Relaxed structures from a DFT study of In on Cu's site at the 1/2⟨110⟩ edge dislocation in Cu (Fm-3m)

They can include metastable forms and reference structures, such as a clean host or a free molecule. Learned potentials proposed many of the starting structures, and made any amorphous part.

The defect in the dipole's cell (Cu743In), relaxed in PBEsol with the first 502 atoms held:
744
Lattice="39.2928 0 0 0.0652 24.6673 2.1821 0 0 8.7284" pbc="T T T"
Cu 12.999 1.242 0.629
Cu 15.63 1.194 0.639
Cu 18.799 7.198 0.646
Cu 26.096 0.787 0.714
Cu 28.706 0.751 0.716
Cu 31.32 0.75 0.717
Cu 33.928 0.782 0.716
Cu 23.487 0.863 0.704
Cu 36.534 0.855 0.705
Cu 20.872 0.974 0.684
Cu 39.145 0.963 0.687
Cu 18.251 1.096 0.66
Cu 4.413 7.314 0.707
Cu 16.393 7.328 0.745
Cu 6.801 7.376 0.841
Cu 14.007 7.36 0.882
Cu 9.194 7.347 0.952
Cu 11.606 7.337 0.968
Cu 11.69 3.262 1.247
Cu 1.09 3.043 1.344
Cu 19.637 3.057 1.338
Cu 3.714 3.163 1.313
Cu 6.355 3.248 1.277
Cu 14.358 3.248 1.267
Cu 17.007 3.177 1.303
Cu 9.016 3.266 1.251
Cu 25.071 9.005 1.345
Cu 27.552 8.967 1.328
Cu 30.038 8.955 1.322
Cu 32.524 8.962 1.328
Cu 35.009 8.998 1.342
Cu 27.433 2.8 1.384
Cu 30.016 2.782 1.385
Cu 32.599 2.797 1.386
Cu 35.184 2.846 1.381
Cu 22.25 2.94 1.364
Cu 24.846 2.852 1.379
Cu 37.776 2.931 1.367
Cu 22.6 9.085 1.366
Cu 37.483 9.075 1.36
Cu 0.648 9.191 1.385
Cu 20.147 9.207 1.397
Cu 17.708 9.346 1.448
Cu 25.18 15.216 1.362
Cu 34.923 15.206 1.37
Cu 22.742 15.31 1.433
Cu 15.269 9.433 1.52
Cu 20.303 15.45 1.482
Cu 17.848 15.568 1.511
Cu 12.832 9.444 1.587
Cu 10.356 5.27 1.825
Cu 13.034 5.269 1.841
Cu 4.961 5.233 1.935
Cu 15.742 5.24 1.909
Cu 7.671 5.276 1.856
Cu 28.846 17.306 1.912
Cu 31.258 17.299 1.918
Cu 21.044 5.02 2.031
Cu 38.989 5.01 2.039
Cu 2.3 5.124 2.001
Cu 18.425 5.138 1.986
Cu 26.448 17.282 2.005
Cu 33.654 17.268 2.021
Cu 28.745 4.833 2.072
Cu 31.298 4.831 2.073
Cu 23.625 4.925 2.056
Cu 26.189 4.862 2.068
Cu 33.853 4.858 2.071
Cu 36.414 4.918 2.061
Cu 28.811 11.034 2.053
Cu 31.277 11.031 2.054
Cu 33.744 11.046 2.075
Cu 23.883 11.112 2.106
Cu 26.346 11.054 2.075
Cu 36.209 11.102 2.103
Cu 21.429 11.22 2.137
Cu 24.061 17.325 2.143
Cu 18.982 11.357 2.171
Cu 16.533 11.468 2.212
Cu 21.652 17.459 2.234
Cu 27.432 23.404 2.246
Cu 30.076 23.39 2.249
Cu 32.718 23.4 2.246
Cu 24.803 23.457 2.235
Cu 35.344 23.451 2.234
Cu 22.181 23.559 2.213
Cu 19.561 23.681 2.189
Cu 16.947 23.789 2.17
Cu 19.193 17.585 2.266
Cu 14.316 1.224 2.814
Cu 16.941 1.15 2.831
Cu 24.998 6.94 2.784
Cu 27.512 6.899 2.781
Cu 30.03 6.886 2.78
Cu 32.547 6.896 2.782
Cu 35.064 6.934 2.784
Cu 22.495 7.017 2.787
Cu 37.572 7.008 2.784
Cu 0.765 7.115 2.794
Cu 20.02 7.13 2.805
Cu 3.209 7.248 2.841
Cu 25.143 13.148 2.826
Cu 27.597 13.119 2.782
Cu 30.048 13.114 2.764
Cu 32.5 13.112 2.784
Cu 34.956 13.138 2.828
Cu 30.013 0.746 2.898
Cu 24.791 0.82 2.893
Cu 27.4 0.765 2.898
Cu 32.625 0.761 2.899
Cu 35.231 0.814 2.894
Cu 22.18 0.915 2.877
Cu 37.838 0.906 2.879
Cu 19.562 1.036 2.854
Cu 17.591 7.269 2.869
Cu 22.69 13.235 2.871
Cu 20.244 13.369 2.907
Cu 17.794 13.494 2.938
Cu 5.608 7.36 2.953
Cu 15.2 7.36 2.996
Cu 20.692 19.578 3.042
Cu 18.099 19.684 3.009
Cu 12.81 7.347 3.118
Cu 7.995 7.365 3.088
Cu 23.334 19.458 3.099
Cu 10.399 7.336 3.155
Cu 26.039 19.384 3.182
Cu 28.735 19.375 3.229
Cu 31.409 19.37 3.226
Cu 34.108 19.375 3.173
Cu 7.683 3.263 3.444
Cu 10.353 3.264 3.428
Cu 13.026 3.259 3.437
Cu 20.946 2.996 3.534
Cu 39.077 2.984 3.539
Cu 2.4 3.104 3.512
Cu 18.324 3.12 3.504
Cu 5.032 3.214 3.477
Cu 15.685 3.222 3.467
Cu 23.833 9.04 3.537
Cu 26.311 8.982 3.518
Cu 28.795 8.958 3.506
Cu 31.281 8.956 3.506
Cu 33.767 8.975 3.517
Cu 36.248 9.031 3.533
Cu 26.4 15.2 3.506
Cu 28.835 15.202 3.456
Cu 31.267 15.197 3.458
Cu 33.703 15.189 3.514
Cu 26.14 2.821 3.565
Cu 28.725 2.787 3.567
Cu 31.308 2.786 3.568
Cu 33.891 2.817 3.567
Cu 23.549 2.892 3.555
Cu 36.479 2.884 3.558
Cu 21.371 9.142 3.562
Cu 38.715 9.129 3.553
Cu 18.926 9.278 3.602
Cu 36.143 15.245 3.589
Cu 23.96 15.253 3.582
Cu 21.523 15.38 3.643
Cu 14.05 9.445 3.74
Cu 16.489 9.4 3.664
Cu 19.077 15.513 3.68
Cu 16.613 15.611 3.704
Cu 22.108 21.536 3.732
Cu 19.487 21.659 3.703
Cu 16.885 21.76 3.683
Cu 24.745 21.429 3.769
Cu 27.402 21.386 3.801
Cu 30.075 21.38 3.811
Cu 32.746 21.379 3.798
Cu 35.399 21.422 3.766
Cu 9.018 5.274 4.016
Cu 11.693 5.269 4.009
Cu 17.093 5.196 4.133
Cu 6.315 5.265 4.074
Cu 14.385 5.262 4.051
Cu 27.644 17.294 4.13
Cu 30.053 17.308 4.084
Cu 32.459 17.282 4.141
Cu 24.909 4.889 4.246
Cu 35.132 4.884 4.25
Cu 22.338 4.968 4.228
Cu 37.699 4.961 4.234
Cu 0.993 5.065 4.204
Cu 19.741 5.077 4.194
Cu 3.622 5.183 4.154
Cu 27.579 11.041 4.244
Cu 30.044 11.031 4.232
Cu 32.511 11.035 4.245
Cu 27.468 4.844 4.253
Cu 30.021 4.828 4.255
Cu 32.575 4.841 4.255
Cu 25.114 11.077 4.273
Cu 34.978 11.068 4.271
Cu 37.438 11.149 4.3
Cu 22.654 11.16 4.304
Cu 20.205 11.288 4.336
Cu 25.255 17.287 4.257
Cu 34.846 17.277 4.274
Cu 15.642 23.831 4.346
Cu 17.758 11.419 4.373
Cu 15.305 11.501 4.418
Cu 22.862 17.388 4.38
Cu 20.428 17.526 4.438
Cu 26.115 23.425 4.424
Cu 28.753 23.394 4.43
Cu 31.399 23.391 4.43
Cu 34.033 23.419 4.424
Cu 23.492 23.503 4.407
Cu 36.653 23.495 4.406
Cu 20.87 23.62 4.383
Cu 18.253 23.739 4.361
Cu 17.949 17.636 4.453
Cu 20.872 0.974 5.048
Cu 18.251 1.096 5.024
Cu 12.999 1.242 4.993
Cu 15.63 1.194 5.003
Cu 26.254 6.915 4.964
Cu 28.771 6.889 4.962
Cu 31.288 6.888 4.963
Cu 33.806 6.911 4.966
Cu 23.744 6.974 4.967
Cu 36.32 6.966 4.966
Cu 21.253 7.069 4.975
Cu 38.819 7.058 4.969
Cu 1.993 7.179 4.992
Cu 18.799 7.198 5.011
Cu 26.37 13.128 4.984
Cu 28.823 13.116 4.951
Cu 31.274 13.112 4.952
Cu 33.728 13.119 4.987
Cu 23.916 13.183 5.031
Cu 36.183 13.174 5.033
Cu 26.096 0.787 5.079
Cu 28.706 0.751 5.08
Cu 31.32 0.75 5.081
Cu 33.928 0.782 5.08
Cu 23.487 0.863 5.068
Cu 36.534 0.855 5.07
Cu 39.145 0.963 5.051
Cu 4.413 7.314 5.071
Cu 16.393 7.328 5.109
Cu 21.467 13.3 5.072
Cu 19.02 13.436 5.105
Cu 16.565 13.54 5.136
Cu 6.801 7.376 5.206
Cu 14.007 7.36 5.246
Cu 22.005 19.517 5.248
Cu 19.391 19.634 5.205
Cu 16.812 19.727 5.182
Cu 9.194 7.347 5.316
Cu 11.606 7.337 5.332
Cu 24.681 19.411 5.322
Cu 35.464 19.403 5.313
Cu 27.392 19.376 5.395
Cu 30.071 19.374 5.415
Cu 32.754 19.367 5.389
Cu 6.355 3.248 5.641
Cu 14.358 3.248 5.632
Cu 9.016 3.266 5.615
Cu 11.69 3.262 5.612
Cu 30.051 15.202 5.632
Cu 27.433 2.8 5.749
Cu 35.184 2.846 5.746
Cu 22.25 2.94 5.728
Cu 24.846 2.852 5.743
Cu 37.776 2.931 5.731
Cu 1.09 3.043 5.708
Cu 19.637 3.057 5.702
Cu 3.714 3.163 5.677
Cu 17.007 3.177 5.668
Cu 25.071 9.005 5.709
Cu 27.552 8.967 5.693
Cu 30.038 8.955 5.686
Cu 32.524 8.962 5.692
Cu 35.009 8.998 5.707
Cu 22.6 9.085 5.73
Cu 37.483 9.075 5.724
Cu 25.18 15.216 5.727
Cu 27.619 15.199 5.657
Cu 32.484 15.189 5.662
Cu 34.923 15.206 5.734
Cu 30.016 2.782 5.75
Cu 32.599 2.797 5.75
Cu 0.648 9.191 5.75
Cu 20.147 9.207 5.761
Cu 17.708 9.346 5.812
Cu 22.742 15.31 5.798
Cu 20.303 15.45 5.846
Cu 15.269 9.433 5.884
Cu 17.848 15.568 5.875
Cu 23.424 21.477 5.933
Cu 20.795 21.598 5.898
Cu 18.184 21.713 5.874
Cu 12.832 9.444 5.951
Cu 26.071 21.399 5.969
Cu 28.737 21.382 5.991
Cu 31.411 21.378 5.99
Cu 34.075 21.391 5.966
Cu 7.671 5.276 6.22
Cu 10.356 5.27 6.189
Cu 13.034 5.268 6.205
Cu 18.425 5.138 6.35
Cu 4.961 5.233 6.299
Cu 15.742 5.24 6.273
Cu 28.846 17.306 6.276
Cu 31.258 17.299 6.282
Cu 28.745 4.833 6.436
Cu 31.298 4.831 6.437
Cu 23.625 4.925 6.421
Cu 26.189 4.862 6.432
Cu 33.853 4.858 6.435
Cu 36.414 4.918 6.425
Cu 21.044 5.02 6.395
Cu 38.989 5.01 6.403
Cu 2.3 5.124 6.365
Cu 28.811 11.034 6.417
Cu 31.277 11.031 6.418
Cu 33.744 11.046 6.439
Cu 26.346 11.054 6.439
Cu 26.448 17.282 6.369
Cu 33.654 17.268 6.385
Cu 23.883 11.112 6.471
Cu 36.209 11.102 6.468
Cu 21.429 11.22 6.501
Cu 18.982 11.357 6.535
Cu 24.061 17.325 6.507
Cu 16.947 23.789 6.534
Cu 16.533 11.468 6.577
Cu 21.652 17.459 6.599
Cu 19.193 17.585 6.631
Cu 27.432 23.404 6.61
Cu 30.076 23.39 6.613
Cu 32.718 23.4 6.61
Cu 24.803 23.457 6.599
Cu 35.344 23.451 6.598
Cu 22.181 23.559 6.577
Cu 19.561 23.681 6.553
Cu 24.998 6.94 7.148
Cu 27.512 6.899 7.145
Cu 30.03 6.886 7.144
Cu 32.547 6.896 7.146
Cu 35.064 6.934 7.148
Cu 37.572 7.008 7.148
Cu 27.597 13.119 7.146
Cu 30.049 13.114 7.128
Cu 32.5 13.112 7.148
Cu 22.18 0.915 7.241
Cu 37.838 0.906 7.243
Cu 19.562 1.036 7.218
Cu 14.316 1.224 7.178
Cu 16.941 1.15 7.195
Cu 22.495 7.017 7.151
Cu 0.765 7.115 7.157
Cu 20.02 7.13 7.168
Cu 3.209 7.248 7.204
Cu 17.591 7.269 7.233
Cu 25.143 13.148 7.19
Cu 34.956 13.138 7.192
Cu 22.69 13.235 7.235
Cu 30.013 0.746 7.262
Cu 24.791 0.82 7.256
Cu 27.4 0.765 7.262
Cu 32.625 0.761 7.263
Cu 35.231 0.814 7.258
Cu 5.608 7.36 7.316
Cu 20.244 13.369 7.271
Cu 17.794 13.494 7.303
Cu 15.2 7.36 7.36
Cu 20.692 19.578 7.406
Cu 18.099 19.684 7.374
Cu 10.399 7.336 7.519
Cu 12.809 7.347 7.482
Cu 7.995 7.365 7.452
Cu 26.039 19.384 7.546
Cu 34.108 19.375 7.537
Cu 23.334 19.458 7.463
Cu 28.735 19.375 7.593
Cu 31.409 19.37 7.59
Cu 5.032 3.214 7.841
Cu 15.685 3.222 7.83
Cu 7.683 3.263 7.808
Cu 10.353 3.264 7.792
Cu 13.026 3.259 7.801
Cu 28.835 15.202 7.82
Cu 31.267 15.197 7.823
Cu 26.14 2.821 7.929
Cu 28.725 2.787 7.931
Cu 31.308 2.786 7.932
Cu 33.891 2.817 7.931
Cu 23.549 2.892 7.919
Cu 36.479 2.884 7.921
Cu 20.946 2.996 7.898
Cu 39.077 2.984 7.902
Cu 2.4 3.104 7.875
Cu 18.324 3.12 7.868
Cu 23.833 9.04 7.901
Cu 26.311 8.982 7.882
Cu 28.795 8.958 7.869
Cu 31.281 8.956 7.869
Cu 33.767 8.975 7.881
Cu 36.248 9.031 7.896
Cu 21.371 9.142 7.926
Cu 38.715 9.129 7.917
Cu 26.4 15.2 7.871
Cu 33.703 15.189 7.878
Cu 23.96 15.253 7.947
Cu 18.926 9.278 7.965
Cu 16.489 9.4 8.028
Cu 36.143 15.245 7.954
Cu 21.523 15.379 8.007
Cu 19.077 15.513 8.045
Cu 16.885 21.76 8.048
Cu 14.05 9.445 8.104
Cu 16.613 15.611 8.069
Cu 24.745 21.429 8.134
Cu 35.399 21.422 8.13
Cu 22.108 21.536 8.097
Cu 19.487 21.659 8.067
Cu 27.402 21.386 8.165
Cu 30.075 21.38 8.176
Cu 32.746 21.379 8.162
Cu 6.315 5.265 8.438
Cu 9.018 5.274 8.38
Cu 11.693 5.269 8.373
Cu 14.385 5.262 8.414
Cu 30.053 17.308 8.448
Cu 3.622 5.183 8.518
Cu 17.093 5.196 8.497
Cu 27.644 17.294 8.494
Cu 32.459 17.282 8.506
Cu 27.468 4.844 8.616
Cu 30.021 4.828 8.618
Cu 32.575 4.841 8.619
Cu 24.909 4.889 8.609
Cu 35.132 4.884 8.613
Cu 22.338 4.968 8.592
Cu 37.699 4.961 8.597
Cu 0.993 5.065 8.568
Cu 19.741 5.077 8.558
Cu 27.579 11.041 8.608
Cu 30.044 11.031 8.596
Cu 32.511 11.035 8.608
Cu 25.114 11.077 8.637
Cu 34.978 11.068 8.635
Cu 25.255 17.287 8.622
Cu 34.846 17.277 8.638
Cu 37.438 11.149 8.663
Cu 22.654 11.16 8.668
Cu 20.205 11.288 8.699
Cu 17.758 11.419 8.737
Cu 22.862 17.388 8.744
Cu 20.87 23.62 8.748
Cu 18.253 23.739 8.725
Cu 15.642 23.831 8.711
Cu 15.305 11.501 8.782
Cu 20.428 17.526 8.803
Cu 17.949 17.636 8.818
Cu 26.115 23.425 8.789
Cu 28.753 23.394 8.795
Cu 31.399 23.391 8.795
Cu 34.033 23.419 8.789
Cu 23.492 23.503 8.771
Cu 36.653 23.495 8.771
Cu 26.254 6.915 9.328
Cu 28.771 6.889 9.326
Cu 31.288 6.888 9.327
Cu 33.806 6.911 9.329
Cu 23.744 6.974 9.331
Cu 36.32 6.966 9.33
Cu 21.253 7.069 9.338
Cu 38.819 7.058 9.332
Cu 26.37 13.128 9.349
Cu 28.823 13.116 9.315
Cu 31.274 13.112 9.317
Cu 1.993 7.179 9.356
Cu 33.728 13.119 9.352
Cu 23.916 13.183 9.396
Cu 36.183 13.174 9.398
Cu 21.467 13.3 9.436
Cu 19.02 13.436 9.47
Cu 16.565 13.54 9.501
Cu 16.812 19.727 9.546
Cu 22.005 19.517 9.613
Cu 19.391 19.634 9.57
Cu 24.681 19.411 9.687
Cu 35.464 19.403 9.677
Cu 27.392 19.376 9.76
Cu 30.071 19.374 9.78
Cu 32.754 19.367 9.753
Cu 27.619 15.199 10.022
Cu 30.051 15.202 9.997
Cu 32.484 15.189 10.027
Cu 18.184 21.713 10.239
Cu 26.071 21.399 10.334
Cu 34.075 21.391 10.331
Cu 23.424 21.477 10.297
Cu 20.795 21.598 10.263
Cu 28.737 21.382 10.356
Cu 31.411 21.378 10.355
Cu 5.088 1.188 0.639
Cu 7.713 1.244 0.625
Cu 10.354 1.255 0.625
Cu 2.47 1.083 0.663
Cu 3.088 9.327 1.431
Cu 37.358 15.302 1.438
Cu 5.526 9.428 1.502
Cu 0.502 15.439 1.483
Cu 2.955 15.558 1.512
Cu 15.379 15.643 1.531
Cu 12.9 15.678 1.544
Cu 10.4 9.441 1.608
Cu 7.967 9.45 1.576
Cu 5.432 15.63 1.558
Cu 7.927 15.671 1.573
Cu 10.417 15.687 1.553
Cu 38.663 11.207 2.131
Cu 6.505 23.863 2.147
Cu 1.816 11.34 2.164
Cu 4.265 11.457 2.207
Cu 36.036 17.319 2.158
Cu 38.445 17.452 2.244
Cu 37.959 23.552 2.215
Cu 1.283 23.673 2.192
Cu 3.899 23.782 2.166
Cu 9.115 23.896 2.153
Cu 11.731 23.898 2.161
Cu 14.341 23.864 2.162
Cu 6.721 11.511 2.261
Cu 9.176 11.528 2.29
Cu 11.627 11.525 2.29
Cu 14.079 11.517 2.259
Cu 1.605 17.576 2.272
Cu 4.088 17.669 2.277
Cu 6.637 17.728 2.276
Cu 14.199 17.732 2.276
Cu 16.703 17.677 2.273
Cu 9.191 17.755 2.279
Cu 11.694 17.756 2.278
Cu 3.778 1.142 2.832
Cu 6.399 1.225 2.812
Cu 9.033 1.255 2.806
Cu 11.677 1.251 2.808
Cu 1.16 1.023 2.857
Cu 37.405 13.225 2.87
Cu 0.556 13.354 2.904
Cu 3.004 13.478 2.935
Cu 5.468 13.56 2.981
Cu 7.94 13.597 3.008
Cu 10.41 13.606 3.006
Cu 12.874 13.601 2.994
Cu 15.336 13.571 2.968
Cu 0.138 19.569 3.042
Cu 2.725 19.676 3.01
Cu 5.299 19.761 2.962
Cu 7.872 19.808 2.957
Cu 10.431 19.819 2.988
Cu 12.981 19.805 2.991
Cu 15.534 19.761 2.995
Cu 36.802 19.451 3.093
Cu 1.869 9.257 3.587
Cu 4.306 9.384 3.645
Cu 38.573 15.369 3.645
Cu 6.544 21.843 3.645
Cu 6.747 9.444 3.723
Cu 1.719 15.498 3.679
Cu 4.179 15.59 3.706
Cu 6.679 15.655 3.738
Cu 9.184 15.673 3.735
Cu 11.666 15.681 3.73
Cu 14.142 15.663 3.72
Cu 38.028 21.529 3.733
Cu 1.352 21.65 3.705
Cu 3.957 21.753 3.674
Cu 14.299 21.829 3.677
Cu 9.128 21.859 3.663
Cu 11.715 21.86 3.675
Cu 9.185 9.443 3.78
Cu 11.617 9.437 3.786
Cu 0.593 11.271 4.329
Cu 5.202 23.832 4.338
Cu 7.81 23.889 4.332
Cu 10.419 23.898 4.338
Cu 13.035 23.884 4.342
Cu 3.037 11.398 4.364
Cu 5.491 11.483 4.413
Cu 37.235 17.383 4.392
Cu 0.372 17.515 4.444
Cu 5.333 17.701 4.395
Cu 7.943 17.744 4.394
Cu 39.27 23.61 4.385
Cu 2.595 23.728 4.359
Cu 7.951 11.514 4.458
Cu 10.405 11.52 4.475
Cu 12.853 11.523 4.46
Cu 2.842 17.622 4.453
Cu 12.948 17.746 4.458
Cu 15.452 17.709 4.456
Cu 10.444 17.754 4.457
Cu 2.467 1.086 5.028
Cu 5.087 1.192 5.004
Cu 7.714 1.248 4.991
Cu 10.356 1.258 4.99
Cu 38.627 13.288 5.07
Cu 1.776 13.419 5.102
Cu 4.226 13.506 5.133
Cu 6.584 19.849 5.11
Cu 6.703 13.561 5.17
Cu 9.184 13.583 5.186
Cu 11.644 13.604 5.185
Cu 14.105 13.591 5.165
Cu 38.125 19.509 5.245
Cu 1.437 19.624 5.204
Cu 4.016 19.722 5.172
Cu 9.149 19.816 5.159
Cu 11.704 19.813 5.17
Cu 14.256 19.787 5.173
Cu 3.088 9.325 5.795
Cu 37.356 15.302 5.802
Cu 0.495 15.437 5.848
Cu 5.245 21.816 5.849
Cu 7.842 21.87 5.843
Cu 5.526 9.424 5.866
Cu 7.968 9.446 5.939
Cu 2.942 15.548 5.875
Cu 5.4 15.565 5.884
Cu 7.959 15.606 5.902
Cu 15.381 15.642 5.895
Cu 10.43 15.678 5.915
Cu 12.906 15.676 5.909
Cu 36.715 21.471 5.931
Cu 39.34 21.589 5.899
Cu 2.655 21.706 5.871
Cu 13.006 21.849 5.857
Cu 15.591 21.8 5.861
Cu 10.422 21.865 5.851
Cu 10.401 9.438 5.973
Cu 38.664 11.208 6.496
Cu 1.817 11.341 6.529
Cu 36.034 17.319 6.522
Cu 3.894 23.791 6.532
Cu 6.505 23.873 6.516
Cu 9.118 23.906 6.518
Cu 11.728 23.896 6.522
Cu 14.339 23.863 6.525
Cu 4.264 11.449 6.572
Cu 6.721 11.501 6.62
Cu 14.078 11.518 6.624
Cu 38.439 17.452 6.608
Cu 1.588 17.575 6.636
Cu 4.035 17.67 6.641
In 6.638 17.736 6.644
Cu 14.205 17.732 6.64
Cu 16.705 17.677 6.637
Cu 9.245 17.756 6.642
Cu 11.71 17.756 6.642
Cu 37.962 23.55 6.577
Cu 1.286 23.671 6.554
Cu 9.177 11.519 6.655
Cu 11.626 11.527 6.655
Cu 1.157 1.027 7.223
Cu 3.777 1.143 7.198
Cu 6.399 1.225 7.177
Cu 9.033 1.256 7.172
Cu 11.681 1.255 7.174
Cu 37.407 13.226 7.235
Cu 0.56 13.357 7.27
Cu 3.01 13.482 7.303
Cu 5.468 13.542 7.341
Cu 15.335 13.571 7.333
Cu 7.94 13.577 7.369
Cu 10.404 13.61 7.373
Cu 12.87 13.604 7.361
Cu 0.133 19.57 7.406
Cu 2.708 19.685 7.375
Cu 5.248 19.824 7.371
Cu 10.447 19.829 7.353
Cu 12.986 19.807 7.354
Cu 15.535 19.762 7.359
Cu 7.919 19.879 7.365
Cu 36.802 19.451 7.457
Cu 1.87 9.259 7.952
Cu 4.306 9.385 8.011
Cu 38.576 15.371 8.011
Cu 1.728 15.504 8.046
Cu 3.93 21.779 8.05
Cu 6.543 21.849 8.027
Cu 14.301 21.83 8.04
Cu 9.152 21.889 8.038
Cu 11.724 21.867 8.04
Cu 6.747 9.444 8.088
Cu 9.185 9.444 8.146
Cu 4.194 15.602 8.076
Cu 6.68 15.593 8.141
Cu 9.171 15.683 8.105
Cu 11.658 15.687 8.097
Cu 14.14 15.665 8.085
Cu 38.027 21.53 8.097
Cu 1.343 21.655 8.07
Cu 11.616 9.441 8.151
Cu 0.595 11.273 8.693
Cu 3.041 11.406 8.731
Cu 39.267 23.613 8.749
Cu 2.584 23.739 8.729
Cu 5.199 23.836 8.704
Cu 7.811 23.893 8.698
Cu 10.43 23.91 8.707
Cu 13.037 23.886 8.707
Cu 5.492 11.487 8.78
Cu 7.949 11.518 8.825
Cu 10.4 11.529 8.842
Cu 12.851 11.525 8.825
Cu 37.235 17.383 8.757
Cu 0.372 17.518 8.811
Cu 2.84 17.631 8.825
Cu 12.948 17.749 8.825
Cu 15.452 17.709 8.821
Cu 10.445 17.763 8.829
Cu 5.331 17.706 8.889
Cu 7.944 17.748 8.89
Cu 38.629 13.288 9.434
Cu 1.783 13.424 9.467
Cu 4.24 13.531 9.504
Cu 14.103 13.592 9.529
Cu 3.995 19.73 9.546
Cu 6.587 19.788 9.515
Cu 9.169 19.826 9.533
Cu 11.713 19.819 9.537
Cu 14.258 19.789 9.539
Cu 6.704 13.568 9.553
Cu 9.17 13.609 9.556
Cu 11.638 13.61 9.55
Cu 38.122 19.51 9.611
Cu 1.427 19.629 9.573
Cu 2.646 21.71 10.241
Cu 5.247 21.797 10.205
Cu 15.593 21.801 10.226
Cu 7.841 21.85 10.2
Cu 10.432 21.87 10.222
Cu 13.011 21.852 10.223
Cu 36.714 21.471 10.296
Cu 39.334 21.593 10.266
